Relaxed structures: TaPt2

In TaPt2, every Pt atom was replaced by Cu, Rh or Au. Each began in the structure of TaPt2, and the atoms and the lattice relaxed within its symmetry.

TaPt2 (Immm), relaxed in PBEsol (VASP):
{"group": "Immm", "cell": {"a": 2.815, "b": 3.912, "c": 8.474}, "sites": [["Pt", "4i", 0, 0, 0.3361], ["Ta", "2a", 0, 0, 0]]}

TaPt2 (Immm), relaxed in BEEF-vdW (VASP):
{"group": "Immm", "cell": {"a": 2.877, "b": 3.94, "c": 8.617}, "sites": [["Pt", "4i", 0, 0, 0.3369], ["Ta", "2a", 0, 0, 0]]}

TaCu2 (Immm), relaxed in r2SCAN (VASP):
{"group": "Immm", "cell": {"a": 2.66, "b": 3.946, "c": 7.858}, "sites": [["Cu", "4i", 0, 0, 0.3303], ["Ta", "2a", 0, 0, 0]]}

TaCu2 (Immm), relaxed in BEEF-vdW (VASP):
{"group": "Immm", "cell": {"a": 2.695, "b": 3.993, "c": 7.981}, "sites": [["Cu", "4i", 0, 0, 0.3309], ["Ta", "2a", 0, 0, 0]]}

TaRh2 (Immm), relaxed in r2SCAN (VASP):
{"group": "Immm", "cell": {"a": 2.863, "b": 3.695, "c": 8.585}, "sites": [["Rh", "4i", 0, 0, 0.3371], ["Ta", "2a", 0, 0, 0]]}

TaRh2 (Immm), relaxed in PBEsol (VASP):
{"group": "Immm", "cell": {"a": 2.798, "b": 3.767, "c": 8.426}, "sites": [["Rh", "4i", 0, 0, 0.3342], ["Ta", "2a", 0, 0, 0]]}

TaRh2 (Immm), relaxed in BEEF-vdW (VASP):
{"group": "Immm", "cell": {"a": 2.876, "b": 3.753, "c": 8.641}, "sites": [["Rh", "4i", 0, 0, 0.3369], ["Ta", "2a", 0, 0, 0]]}

TaAu2 (Immm), relaxed in BEEF-vdW (VASP):
{"group": "Immm", "cell": {"a": 2.952, "b": 4.219, "c": 8.569}, "sites": [["Au", "4i", 0, 0, 0.3349], ["Ta", "2a", 0, 0, 0]]}

TaRh2 (Immm), held on the lattice of TaPt2, relaxed in r2SCAN (VASP):
{"group": "Immm", "cell": {"a": 2.839, "b": 3.919, "c": 8.545}, "sites": [["Rh", "4i", 0, 0, 0.3347], ["Ta", "2a", 0, 0, 0]]}

TaRh2 (Immm), held on the lattice of TaPt2, relaxed in PBEsol (VASP):
{"group": "Immm", "cell": {"a": 2.815, "b": 3.912, "c": 8.474}, "sites": [["Rh", "4i", 0, 0, 0.3337], ["Ta", "2a", 0, 0, 0]]}

TaRh2 (Immm), held on the lattice of TaPt2, relaxed in BEEF-vdW (VASP):
{"group": "Immm", "cell": {"a": 2.877, "b": 3.941, "c": 8.617}, "sites": [["Rh", "4i", 0, 0, 0.3356], ["Ta", "2a", 0, 0, 0]]}
